Relaxed structures from a DFT study of one H2 molecule in densified amorphous SiO2

They can include metastable forms, forms that only their symmetry keeps from distorting, and reference structures, such as a clean host or a free molecule. Many lattices were held, and may come from another functional. Learned potentials proposed many of the starting structures, and made any amorphous part.

A cell of the film with one added H2 (2 H, 80 O and 40 Si atoms), relaxed in r2SCAN+rVV10:
122
Lattice="11.6234 0.0906 0.259 0.0904 11.5433 0.0613 0.2577 0.0602 11.6599" pbc="T T T"
Si 0.662 8.594 0.195
O 11.247 9.927 0.334
O 5.413 3.938 0.718
O 4.136 6.902 0.771
O 1.07 3.179 1.022
O 8.398 1.257 1.138
O 9.667 5.792 1.072
Si 3.585 0.438 1.307
O 6.847 9.21 1.303
O 4.816 1.483 1.481
O 0.525 7.618 1.466
Si 4.838 3.043 1.944
O 4.068 10.535 1.931
O 2.292 1.042 2.083
O 9.689 3.321 2.245
Si 1.891 2.604 2.294
O 3.306 3.422 2.36
Si 9.311 4.907 2.384
Si 4.186 6.826 2.404
Si 9.153 1.813 2.459
O 9.101 9.809 2.533
O 7.72 5.023 2.592
O 10.311 0.673 2.732
Si 7.474 9.651 2.728
O 2.651 6.44 2.784
Si 1.415 7.493 2.82
O 2.016 8.991 2.927
O 5.286 5.85 3.052
O 4.488 8.285 3.07
Si 3.505 9.572 3.08
O 5.782 3.335 3.231
O 6.917 11.054 3.401
Si 6.434 4.801 3.529
Si 10.038 10.762 3.465
O 0.98 2.689 3.623
O 10.09 5.527 3.645
O 8.111 1.784 3.728
O 7.108 8.492 3.805
O 0.513 6.987 4.026
O 11.302 10.03 4.117
O 3.42 10.48 4.395
Si 7.66 0.395 4.463
Si 10.82 6.355 4.817
O 9.115 11.104 4.754
O 0.76 0.366 4.985
O 6.964 4.948 5.046
Si 0.877 1.968 5.078
Si 6.516 8.629 5.299
Si 0.246 10.438 5.305
O 9.887 7.54 5.402
O 5.555 9.881 5.589
Si 4.227 10.766 5.746
O 4.411 0.795 5.809
O 5.747 7.291 5.774
O 1.249 9.282 5.792
O 7.054 0.504 5.939
O 2.235 2.283 5.863
O 11.188 5.322 6.005
O 11.245 2.674 6.148
O 7.776 8.845 6.28
O 4.528 3.328 6.432
O 3.293 7.821 6.395
O 8.975 3.914 6.45
Si 7.708 4.921 6.488
Si 3.635 1.988 6.567
Si 10.57 4.016 6.743
Si 8.925 7.786 6.676
O 10.818 10.667 6.767
Si 2.349 9.013 6.918
O 8.274 6.351 7.033
Si 4.697 7.306 7.01
O 3.3 10.33 7.013
O 4.383 5.807 7.448
Si 7.154 0.186 7.53
Si 5.012 4.346 7.592
O 6.613 4.463 7.567
H 2.076 4.412 7.681
H 1.847 3.711 7.771
O 9.675 8.54 7.895
Si 9.975 10.146 8.026
O 3.399 1.564 8.128
O 6.903 1.672 8.147
O 8.645 11.071 8.066
O 5.266 8.238 8.213
O 6.077 10.758 8.189
O 10.853 4.163 8.331
O 1.726 8.585 8.34
O 0.81 6.107 8.649
O 4.426 3.772 8.974
Si 5.509 9.561 9.137
Si 1.599 7.329 9.353
O 10.836 10.289 9.37
Si 3.877 2.335 9.473
Si 11.342 5.142 9.524
Si 6.717 2.029 9.716
O 4.063 9.991 9.74
O 3.094 7.028 9.941
O 1.483 11.095 10.043
O 5.188 1.627 10.134
O 6.955 3.567 10.098
O 10.032 5.879 10.135
O 6.587 9.226 10.325
O 7.858 1.174 10.414
O 0.499 4.204 10.408
O 5.302 5.688 10.447
O 2.649 2.617 10.475
O 0.629 7.718 10.575
Si 2.878 10.519 10.702
Si 11.522 10.954 10.663
O 10.505 0.7 10.987
Si 6.405 4.696 11.104
Si 3.895 6.182 11.081
Si 1.817 3.788 11.238
O 8.732 7.9 11.32
O 3.419 0.216 11.445
Si 8.928 0.541 11.405
Si 9.113 6.32 11.397
O 8.7 10.505 11.396
O 2.845 5.016 11.485
O 7.698 5.557 11.467
Si 7.759 9.196 11.463
O 2.417 9.297 11.688

A cell of the film with one added H2 (2 H, 80 O and 40 Si atoms), relaxed in r2SCAN+rVV10:
122
Lattice="11.6234 0.0906 0.259 0.0904 11.5433 0.0613 0.2577 0.0602 11.6599" pbc="T T T"
Si 0.696 8.547 0.192
O 11.26 9.859 0.311
O 5.522 3.909 0.671
O 4.173 6.927 0.788
O 9.753 5.745 1.011
O 8.399 1.219 1.136
O 1.111 3.257 1.099
Si 3.636 0.456 1.318
O 6.899 9.128 1.299
O 4.884 1.484 1.497
O 0.555 7.593 1.479
Si 4.934 3.056 1.921
O 4.087 10.554 1.965
O 2.348 1.092 2.073
O 9.678 3.289 2.242
Si 1.982 2.655 2.328
O 3.408 3.458 2.333
Si 9.361 4.894 2.336
Si 4.212 6.855 2.419
Si 9.156 1.775 2.456
O 7.774 5.088 2.525
O 9.13 9.756 2.529
O 10.323 0.64 2.714
Si 7.501 9.592 2.728
O 2.683 6.45 2.81
Si 1.435 7.492 2.843
O 2.028 8.994 2.945
O 5.332 5.887 3.038
O 4.5 8.311 3.099
Si 3.509 9.593 3.108
O 5.876 3.389 3.201
Si 10.062 10.726 3.449
O 6.94 11.001 3.385
Si 6.511 4.87 3.493
O 10.156 5.503 3.592
O 8.124 1.72 3.731
O 1.145 2.743 3.702
O 7.109 8.464 3.827
O 0.522 6.993 4.048
O 11.333 10.022 4.119
O 3.401 10.514 4.415
Si 7.68 0.325 4.46
O 9.142 11.051 4.742
Si 10.809 6.356 4.79
O 0.774 0.393 4.936
O 7.075 5.074 4.991
Si 0.864 1.99 5.115
O 9.823 7.525 5.325
Si 6.496 8.627 5.314
Si 0.258 10.472 5.298
H 6.301 2.74 5.429
O 5.515 9.87 5.598
H 6.924 2.6 5.796
O 5.741 7.279 5.792
O 1.23 9.306 5.819
Si 4.204 10.787 5.773
O 7.069 0.348 5.94
O 4.345 0.829 5.859
O 11.146 2.688 6.04
O 11.131 5.345 6.01
O 2.084 2.265 6.117
O 7.756 8.858 6.296
O 3.3 7.868 6.351
O 4.369 3.363 6.489
O 8.933 3.939 6.548
Si 7.687 4.977 6.494
Si 8.927 7.801 6.644
Si 3.552 1.981 6.678
Si 10.544 4.018 6.738
O 10.84 10.756 6.767
Si 2.342 9.023 6.926
Si 4.669 7.315 7.007
O 3.279 10.35 7.042
O 8.277 6.385 7.071
Si 7.174 0.125 7.542
O 6.515 4.537 7.498
O 4.277 5.842 7.47
Si 4.92 4.388 7.611
O 9.751 8.554 7.815
Si 10.021 10.156 8.01
O 6.924 1.632 8.117
O 8.668 11.039 8.101
O 3.426 1.539 8.242
O 5.259 8.223 8.215
O 6.094 10.724 8.227
O 10.964 4.11 8.303
O 1.745 8.543 8.34
O 0.963 6.008 8.654
O 4.391 3.802 9.015
Si 5.524 9.521 9.16
Si 1.676 7.282 9.353
O 10.884 10.271 9.356
Si 11.442 5.087 9.504
Si 3.923 2.346 9.555
Si 6.781 2.044 9.678
O 4.087 9.961 9.768
O 6.997 3.603 9.992
O 3.176 7.058 9.951
O 10.134 5.866 10.079
O 1.517 11.08 10.074
O 5.269 1.663 10.165
O 6.609 9.152 10.331
O 7.952 1.232 10.381
O 0.553 4.147 10.419
O 5.359 5.708 10.462
O 2.735 2.614 10.609
O 0.696 7.648 10.579
Si 2.913 10.504 10.731
Si 11.555 10.918 10.667
O 10.538 0.656 11.009
Si 6.479 4.699 11.054
Si 3.952 6.203 11.096
Si 1.866 3.807 11.295
Si 9.205 6.301 11.34
O 8.815 7.884 11.286
Si 8.952 0.525 11.396
O 7.789 5.541 11.395
O 8.678 10.501 11.37
O 3.482 0.2 11.457
O 2.877 5.056 11.492
Si 7.799 9.15 11.452
O 2.44 9.284 11.715

A cell of the film with one added H2 (2 H, 80 O and 40 Si atoms), relaxed in r2SCAN+rVV10:
122
Lattice="11.6234 0.0906 0.259 0.0904 11.5433 0.0613 0.2577 0.0602 11.6599" pbc="T T T"
Si 0.6 8.559 0.133
O 5.415 3.923 0.656
O 4.072 6.89 0.75
O 1.022 3.2 1.017
O 9.619 5.816 1.014
O 8.323 1.259 1.097
O 6.811 9.211 1.244
Si 3.55 0.434 1.267
O 4.79 1.473 1.433
O 0.451 7.589 1.409
Si 4.826 3.037 1.881
O 4.017 10.535 1.913
O 2.261 1.057 2.034
O 9.592 3.348 2.183
Si 1.878 2.62 2.263
O 3.296 3.433 2.283
Si 9.24 4.94 2.325
Si 9.069 1.84 2.414
Si 4.102 6.818 2.382
O 7.652 5.088 2.545
O 9.047 9.842 2.5
O 10.238 0.717 2.704
Si 7.415 9.676 2.672
O 2.564 6.433 2.757
Si 1.331 7.491 2.771
O 1.931 8.991 2.853
O 5.2 5.843 3.03
O 4.398 8.279 3.046
Si 3.417 9.568 3.04
O 5.76 3.341 3.173
O 6.848 11.081 3.336
Si 9.968 10.807 3.439
Si 6.376 4.82 3.487
O 1.021 2.721 3.621
O 10.032 5.537 3.589
O 8.028 1.809 3.684
O 7.025 8.53 3.754
O 0.421 7.025 3.989
O 11.252 10.111 4.092
Si 7.572 0.419 4.412
O 3.294 10.469 4.357
O 9.028 11.133 4.72
Si 10.72 6.395 4.763
O 0.759 0.423 4.99
O 6.9 4.964 5.006
Si 0.817 2.031 5.079
Si 6.418 8.673 5.242
O 9.758 7.58 5.304
O 5.447 9.922 5.528
Si 11.819 10.598 5.541
O 4.226 0.836 5.732
O 5.668 7.32 5.708
Si 4.106 10.792 5.697
O 1.145 9.311 5.778
O 6.939 0.521 5.88
O 2.076 2.411 6
O 11.104 2.73 6.011
O 11.064 5.389 5.982
O 7.672 8.898 6.231
O 3.222 7.861 6.309
O 4.446 3.339 6.41
O 8.874 3.957 6.47
Si 7.613 4.969 6.464
Si 3.522 2.023 6.57
Si 8.83 7.837 6.601
Si 10.477 4.054 6.693
O 10.751 10.765 6.726
Si 4.613 7.329 6.939
Si 2.267 9.023 6.875
O 8.18 6.408 6.984
O 3.205 10.351 6.982
O 4.266 5.838 7.38
Si 7.068 0.202 7.472
O 6.501 4.527 7.533
Si 4.902 4.384 7.557
O 9.62 8.591 7.795
Si 9.908 10.195 7.964
O 8.564 11.098 8.006
O 3.369 1.556 8.128
O 6.827 1.688 8.09
O 5.196 8.248 8.145
O 5.998 10.772 8.145
H 0.702 1.206 8.288
O 10.841 4.145 8.27
O 1.668 8.548 8.291
H 11.693 1.679 8.447
O 0.851 6.02 8.613
O 4.296 3.814 8.936
Si 5.444 9.56 9.082
Si 1.579 7.29 9.304
O 10.764 10.312 9.315
Si 3.828 2.354 9.462
Si 11.327 5.109 9.476
Si 6.683 2.061 9.658
O 4 9.972 9.697
O 3.074 7.044 9.906
O 6.915 3.607 10.004
O 1.429 11.071 10.017
O 5.16 1.678 10.112
O 10.024 5.883 10.072
O 7.851 1.233 10.346
O 6.531 9.217 10.263
O 0.438 4.155 10.378
O 5.258 5.699 10.417
O 2.612 2.601 10.488
O 0.59 7.671 10.516
Si 11.462 10.942 10.62
Si 2.826 10.498 10.671
O 10.463 0.691 10.978
Si 6.379 4.712 11.043
Si 3.847 6.182 11.049
Si 1.763 3.781 11.22
O 8.7 7.917 11.239
Si 9.089 6.337 11.322
O 8.621 10.529 11.324
O 3.389 0.19 11.407
Si 8.876 0.558 11.36
O 2.781 5.024 11.433
O 7.675 5.573 11.391
Si 7.709 9.201 11.397
O 2.354 9.274 11.65
O 11.432 9.941 11.924

A cell of the film with one added H2 (2 H, 80 O and 40 Si atoms), relaxed in r2SCAN+rVV10:
122
Lattice="11.6575 -0.2439 0.1905 -0.2482 11.7845 -0.1265 0.1936 -0.1264 11.6049" pbc="T T T"
O 1.235 5.71 0.186
O 7.489 7.853 0.248
O 2.851 9.882 0.23
Si 7.085 6.266 0.308
Si 1.668 10.956 0.279
O 4.492 2.818 0.376
Si 10.775 9.173 0.4
O 5.344 9.27 0.614
O 5.644 0.55 0.812
O 3.5 7.477 0.788
O 8.127 5.192 0.927
O -0.114 8.175 0.922
Si 9.704 4.905 0.998
Si 4.217 6.054 0.964
Si 3.852 9.007 1.122
O 10.172 3.367 1.275
O 5.793 6.183 1.306
O 9.858 9.882 1.537
Si 5.051 1.869 1.556
Si 1.593 5.386 1.741
O 1.436 11.254 1.83
O 0.02 1.484 2.029
O 1.01 3.914 2.049
O 3.202 5.276 1.979
O 10.192 5.905 2.182
Si 11.306 2.813 2.31
O 6.238 2.597 2.394
Si 11.223 7.118 2.477
O 3.863 1.542 2.616
O 0.934 6.559 2.678
O 3.72 9.271 2.722
Si 0.758 0.34 2.931
Si 10.023 9.781 3.162
H 7.401 7.526 3.26
H 7.949 7.067 3.478
O 10.563 8.251 3.465
O 10.666 3.074 3.744
O 11.105 10.877 3.68
Si 6.503 3.319 3.821
O 5.61 4.66 3.869
O 8.638 10.236 3.875
O 8.087 3.617 4.008
O 4.513 7.111 3.981
O 1.743 0.911 4.073
Si 3.273 1.436 4.133
Si 3.661 8.488 4.139
O 8.978 1.15 4.357
Si 9.329 2.722 4.545
O 2.096 8.172 4.506
Si 4.967 5.798 4.822
Si 8.216 11.506 4.813
O 3.201 2.847 4.9
O 6.848 -0.189 5.036
O 4.273 0.495 5.01
O 6.11 2.356 5.068
O 4.349 9.374 5.321
O 0.961 4.084 5.492
O 3.594 5.255 5.514
Si 5.748 0.869 5.595
Si 2.572 4.016 5.808
O 6.169 6.236 5.825
Si 1.247 8.058 5.88
O 9.829 3.131 6.019
O 11.337 7.352 6.009
O 8.877 6.177 6.169
O 8.913 11.296 6.245
Si 11.276 3.604 6.618
O 1.481 9.515 6.579
Si 7.393 6.19 6.874
Si 10.305 6.446 6.915
O 1.94 6.968 6.875
Si 4.802 9.335 6.872
O 6.387 9.599 7.089
O 5.787 0.876 7.218
O 10.998 5.043 7.276
O 2.634 3.753 7.407
O 4.401 7.866 7.455
O 11.579 2.453 7.685
O 7.125 4.905 7.821
O 7.474 7.47 7.826
O 4.184 10.545 7.763
Si 9.099 11.386 7.835
Si 3.006 7.295 8.068
Si 1.423 9.67 8.201
O 10.89 -0.024 8.335
Si 7.284 8.978 8.296
O 9.987 7.112 8.368
O 8.59 9.95 8.435
Si 5.08 0.143 8.482
O 8.479 0.857 8.55
O 11.554 9.098 8.745
O 1.749 11.117 8.71
O 3.204 5.903 8.848
Si 11.426 1.421 8.901
Si 2.479 4.427 8.859
O 2.412 8.566 8.888
O 3.863 1.071 9.004
Si 7.096 4.394 9.347
O 1.212 1.658 9.399
O 0.958 4.626 9.386
O 8.366 3.415 9.521
Si 10.877 7.856 9.477
Si 2.433 0.652 9.617
O 5.786 3.486 9.664
O 6.537 8.841 9.729
O 6.053 -0.101 9.766
Si 8.757 1.882 9.798
O 0.387 7.114 9.823
O 3.169 3.423 9.916
O 10.359 1.885 10.036
O 7.097 5.65 10.373
Si 0.433 5.661 10.513
Si 4.551 3.641 10.696
O 10.093 8.472 10.765
O 7.897 1.33 11.054
Si 6.854 0.094 11.186
O 2.577 0.36 11.203
O 10.566 5.143 11.173
O 4.443 5.171 11.165
Si 6.857 9.032 11.31
O 0.463 10.285 11.254
O 7.476 10.538 11.406

A cell of the film with one added H2 (2 H, 80 O and 40 Si atoms), relaxed in r2SCAN+rVV10:
122
Lattice="11.6575 -0.2439 0.1905 -0.2482 11.7845 -0.1265 0.1936 -0.1264 11.6049" pbc="T T T"
O 1.231 5.707 0.186
O 2.86 9.902 0.225
Si 7.085 6.268 0.302
O 7.492 7.855 0.253
Si 1.666 10.965 0.293
O 4.526 2.838 0.365
Si 10.778 9.181 0.406
O 5.347 9.273 0.609
O 5.643 0.553 0.8
O 3.497 7.487 0.786
O 8.124 5.192 0.922
O -0.111 8.183 0.927
Si 9.701 4.903 0.994
Si 4.213 6.062 0.958
Si 3.854 9.017 1.117
O 10.164 3.366 1.28
O 5.791 6.186 1.3
Si 5.059 1.876 1.544
O 9.859 9.891 1.541
Si 1.589 5.385 1.741
O 1.419 11.22 1.849
O 0.013 1.475 2.007
O 1.007 3.911 2.045
O 3.199 5.279 1.971
O 10.19 5.909 2.172
Si 11.304 2.806 2.304
O 6.243 2.589 2.399
Si 11.22 7.12 2.477
O 3.856 1.555 2.586
O 0.93 6.558 2.681
O 3.724 9.277 2.717
Si 0.747 0.339 2.923
Si 10.018 9.786 3.166
O 10.551 8.251 3.465
O 10.673 3.057 3.743
O 11.092 10.888 3.693
Si 6.505 3.32 3.823
O 5.609 4.661 3.865
O 8.628 10.235 3.873
O 1.739 0.935 4.041
O 8.09 3.618 4.006
O 4.493 7.109 3.984
Si 3.273 1.448 4.105
Si 3.66 8.5 4.137
O 8.974 1.152 4.364
Si 9.332 2.723 4.546
O 2.09 8.213 4.512
Si 4.968 5.8 4.82
Si 8.213 11.506 4.814
O 3.208 2.857 4.876
O 6.846 -0.186 5.045
O 4.278 0.502 4.971
O 6.114 2.362 5.074
O 4.36 9.381 5.316
O 0.967 4.079 5.497
O 3.608 5.25 5.533
Si 5.74 0.874 5.588
Si 2.579 4.009 5.805
O 6.186 6.249 5.801
Si 1.258 8.091 5.897
O 9.833 3.144 6.017
O 11.344 7.401 6.03
O 8.89 6.202 6.159
O 8.921 11.29 6.241
H 1.726 0.489 6.557
Si 11.277 3.619 6.621
O 1.523 9.534 6.623
H 2.097 1.08 6.817
Si 7.404 6.206 6.858
Si 10.311 6.473 6.915
O 1.95 6.976 6.864
Si 4.802 9.34 6.87
O 6.381 9.623 7.101
O 5.752 0.878 7.212
O 11.011 5.07 7.258
O 2.638 3.722 7.402
O 4.412 7.864 7.444
O 11.559 2.485 7.711
O 7.141 4.922 7.808
O 7.473 7.488 7.807
O 4.165 10.541 7.762
Si 9.106 11.39 7.83
Si 3.023 7.276 8.057
O 10.898 -0.019 8.326
Si 7.287 8.99 8.296
Si 1.452 9.648 8.252
O 9.979 7.118 8.375
O 8.594 9.958 8.437
Si 5.066 0.136 8.482
O 8.485 0.865 8.537
O 3.226 5.876 8.817
O 11.571 9.083 8.751
O 1.778 11.06 8.849
Si 11.427 1.425 8.904
Si 2.486 4.41 8.85
O 2.432 8.523 8.913
O 3.859 1.059 9.034
Si 7.104 4.406 9.331
O 1.215 1.644 9.396
O 0.968 4.624 9.38
O 8.367 3.419 9.51
Si 10.876 7.854 9.485
O 5.784 3.508 9.638
Si 2.435 0.651 9.667
O 6.547 8.836 9.73
O 6.058 -0.112 9.753
Si 8.757 1.885 9.79
O 0.379 7.105 9.827
O 3.173 3.417 9.919
O 10.357 1.876 10.043
O 7.103 5.658 10.365
Si 0.433 5.651 10.511
Si 4.56 3.655 10.685
O 10.096 8.478 10.771
O 7.89 1.334 11.04
Si 6.854 0.093 11.176
O 10.566 5.125 11.167
O 4.44 5.185 11.154
O 2.563 0.404 11.263
Si 6.862 9.034 11.31
O 0.464 10.294 11.261
O 7.48 10.541 11.403

A cell of the film with one added H2 (2 H, 80 O and 40 Si atoms), relaxed in r2SCAN+rVV10:
122
Lattice="11.6575 -0.2439 0.1905 -0.2482 11.7845 -0.1265 0.1936 -0.1264 11.6049" pbc="T T T"
O 1.238 5.709 0.19
O 7.492 7.858 0.249
O 2.863 9.886 0.223
Si 7.09 6.269 0.301
Si 1.677 10.957 0.28
O 4.5 2.829 0.378
Si 10.785 9.171 0.405
O 5.353 9.277 0.633
O 5.634 0.552 0.797
O 3.508 7.482 0.791
O 8.13 5.193 0.92
O -0.105 8.176 0.93
Si 9.707 4.903 1.002
Si 4.223 6.059 0.968
Si 3.856 9.012 1.126
O 10.173 3.367 1.293
O 5.801 6.184 1.306
O 9.866 9.879 1.539
Si 5.054 1.871 1.551
H 8.821 0.305 1.671
Si 1.597 5.386 1.745
H 8.634 1.012 1.806
O 1.449 11.245 1.834
O 0.045 1.48 2.016
O 3.206 5.277 1.979
O 1.012 3.916 2.057
O 10.191 5.908 2.184
Si 11.314 2.804 2.316
O 6.249 2.591 2.388
Si 11.225 7.116 2.483
O 3.868 1.55 2.613
O 0.935 6.556 2.684
O 3.71 9.276 2.723
Si 0.77 0.337 2.928
Si 10.03 9.782 3.165
O 10.559 8.249 3.469
O 11.113 10.878 3.679
O 10.681 3.032 3.757
Si 6.516 3.312 3.816
O 5.626 4.655 3.866
O 8.641 10.24 3.865
O 8.103 3.599 3.999
O 4.503 7.102 3.961
O 1.75 0.91 4.073
Si 3.28 1.438 4.131
Si 3.658 8.482 4.133
O 8.994 1.149 4.454
O 2.095 8.171 4.509
Si 9.342 2.722 4.572
Si 4.977 5.8 4.808
Si 8.221 11.486 4.836
O 3.206 2.846 4.904
O 6.605 11.584 4.921
O 4.281 0.491 4.998
O 6.119 2.349 5.061
O 4.358 9.36 5.314
O 0.973 4.098 5.502
O 3.617 5.253 5.521
Si 5.752 0.865 5.591
Si 2.586 4.019 5.813
O 6.189 6.27 5.788
Si 1.249 8.06 5.886
O 9.837 3.185 6.03
O 11.338 7.357 6.02
O 8.887 6.172 6.179
O 8.918 11.213 6.257
Si 11.292 3.622 6.632
O 1.485 9.518 6.584
Si 7.393 6.208 6.86
Si 10.309 6.449 6.929
O 1.946 6.97 6.877
Si 4.794 9.338 6.869
O 6.372 9.621 7.109
O 5.772 0.882 7.213
O 11.022 5.059 7.301
O 2.644 3.754 7.412
O 4.402 7.869 7.46
O 11.582 2.45 7.682
O 4.15 10.553 7.735
O 7.083 4.932 7.805
O 7.476 7.49 7.808
Si 9.095 11.371 7.842
Si 3.007 7.298 8.073
Si 1.422 9.671 8.206
O 10.882 -0.026 8.344
Si 7.27 8.985 8.309
O 9.979 7.115 8.379
Si 5.051 0.143 8.465
O 8.471 0.864 8.504
O 8.572 9.956 8.479
O 11.553 9.094 8.746
O 1.733 11.12 8.721
Si 11.412 1.424 8.904
Si 2.483 4.429 8.863
O 3.206 5.905 8.853
O 2.412 8.569 8.893
O 3.84 1.078 8.989
Si 7.083 4.411 9.327
O 1.19 1.659 9.421
O 0.961 4.624 9.388
O 8.355 3.431 9.466
Si 10.877 7.855 9.483
Si 2.419 0.658 9.623
O 6.017 -0.122 9.749
O 5.78 3.498 9.656
O 6.516 8.82 9.736
Si 8.73 1.895 9.751
O 0.386 7.111 9.828
O 3.167 3.426 9.924
O 10.328 1.892 10.02
O 7.1 5.658 10.365
Si 0.436 5.658 10.517
Si 4.552 3.649 10.697
O 10.099 8.471 10.774
O 7.841 1.352 10.988
Si 6.829 0.097 11.159
O 2.58 0.365 11.206
O 10.57 5.132 11.177
O 4.447 5.179 11.166
Si 6.852 9.034 11.31
O 0.47 10.285 11.258
O 7.464 10.546 11.376

A cell of the film with one added H2 (2 H, 80 O and 40 Si atoms), relaxed in r2SCAN+rVV10:
122
Lattice="11.6575 -0.2439 0.1905 -0.2482 11.7845 -0.1265 0.1936 -0.1264 11.6049" pbc="T T T"
O 1.24 5.699 0.187
O 2.915 9.906 0.233
Si 7.081 6.265 0.303
O 7.505 7.848 0.256
Si 1.693 10.934 0.281
O 4.483 2.833 0.372
Si 10.795 9.129 0.412
O 5.377 9.25 0.653
O 5.648 0.572 0.792
O 3.499 7.487 0.829
O 8.116 5.173 0.904
O -0.126 8.117 0.939
Si 9.693 4.883 0.997
Si 4.212 6.058 0.981
Si 3.878 9.013 1.148
O 10.162 3.342 1.264
O 5.794 6.182 1.309
Si 5.049 1.883 1.546
O 9.886 9.847 1.55
Si 1.589 5.359 1.742
O 1.443 11.235 1.829
O 0.007 1.45 2.017
O 1.013 3.876 2.018
O 3.198 5.264 1.987
O 10.164 5.868 2.202
Si 11.304 2.784 2.29
O 6.237 2.607 2.384
Si 11.204 7.073 2.498
O 3.863 1.549 2.604
O 0.913 6.508 2.697
O 3.727 9.296 2.741
Si 0.761 0.32 2.926
Si 10.035 9.754 3.174
O 10.552 8.216 3.483
O 10.678 3.052 3.729
O 11.123 10.847 3.689
Si 6.512 3.318 3.815
O 5.633 4.667 3.871
O 8.645 10.221 3.872
O 8.099 3.6 3.998
O 4.505 7.112 3.962
O 1.742 0.916 4.059
Si 3.274 1.439 4.121
Si 3.658 8.491 4.144
O 8.988 1.134 4.357
Si 9.342 2.707 4.535
O 2.091 8.173 4.499
Si 4.982 5.812 4.809
Si 8.22 11.491 4.81
O 3.21 2.845 4.899
O 6.852 -0.196 5.036
O 4.275 0.489 4.989
O 6.114 2.349 5.056
O 4.345 9.359 5.339
O 0.984 4.115 5.458
O 3.623 5.258 5.516
Si 5.746 0.864 5.584
Si 2.589 4.026 5.798
O 6.189 6.291 5.789
Si 1.246 8.059 5.877
O 9.849 3.129 6.004
O 11.339 7.345 6.017
O 8.883 6.166 6.177
O 8.917 11.273 6.241
Si 11.304 3.607 6.583
O 1.468 9.518 6.574
Si 7.392 6.219 6.862
Si 10.31 6.433 6.921
O 1.954 6.976 6.868
Si 4.795 9.338 6.891
O 6.374 9.625 7.114
O 5.763 0.878 7.207
O 11.013 5.031 7.268
O 2.635 3.77 7.4
O 4.409 7.87 7.486
O 11.649 2.437 7.617
O 7.066 4.946 7.806
O 7.494 7.502 7.807
O 4.159 10.551 7.765
Si 9.095 11.398 7.83
Si 3.001 7.304 8.076
Si 1.405 9.676 8.195
O 10.882 0 8.329
Si 7.285 8.997 8.308
O 9.993 7.088 8.379
Si 5.059 0.149 8.475
O 8.467 0.878 8.512
O 8.584 9.974 8.455
O 11.537 9.093 8.74
O 1.719 11.129 8.697
Si 11.429 1.453 8.863
Si 2.466 4.435 8.854
O 3.188 5.911 8.858
O 2.399 8.579 8.885
O 3.844 1.074 9.008
Si 7.053 4.424 9.327
O 1.19 1.665 9.413
O 0.943 4.626 9.379
O 8.317 3.442 9.48
Si 10.88 7.845 9.481
Si 2.411 0.655 9.617
O 5.749 3.512 9.649
Si 8.74 1.918 9.748
O 6.546 8.833 9.744
O 6.047 -0.096 9.75
O 0.396 7.111 9.829
O 10.345 1.992 9.943
O 3.146 3.433 9.92
O 7.07 5.671 10.365
Si 0.433 5.657 10.519
Si 4.527 3.66 10.696
O 10.1 8.451 10.775
O 7.903 1.34 11.012
H 10.574 -0.212 11.192
Si 6.852 0.11 11.164
O 2.553 0.35 11.2
O 10.568 5.141 11.184
O 4.424 5.188 11.173
Si 6.87 9.029 11.323
O 0.519 10.196 11.261
H 9.64 11.371 11.269
O 7.464 10.549 11.404
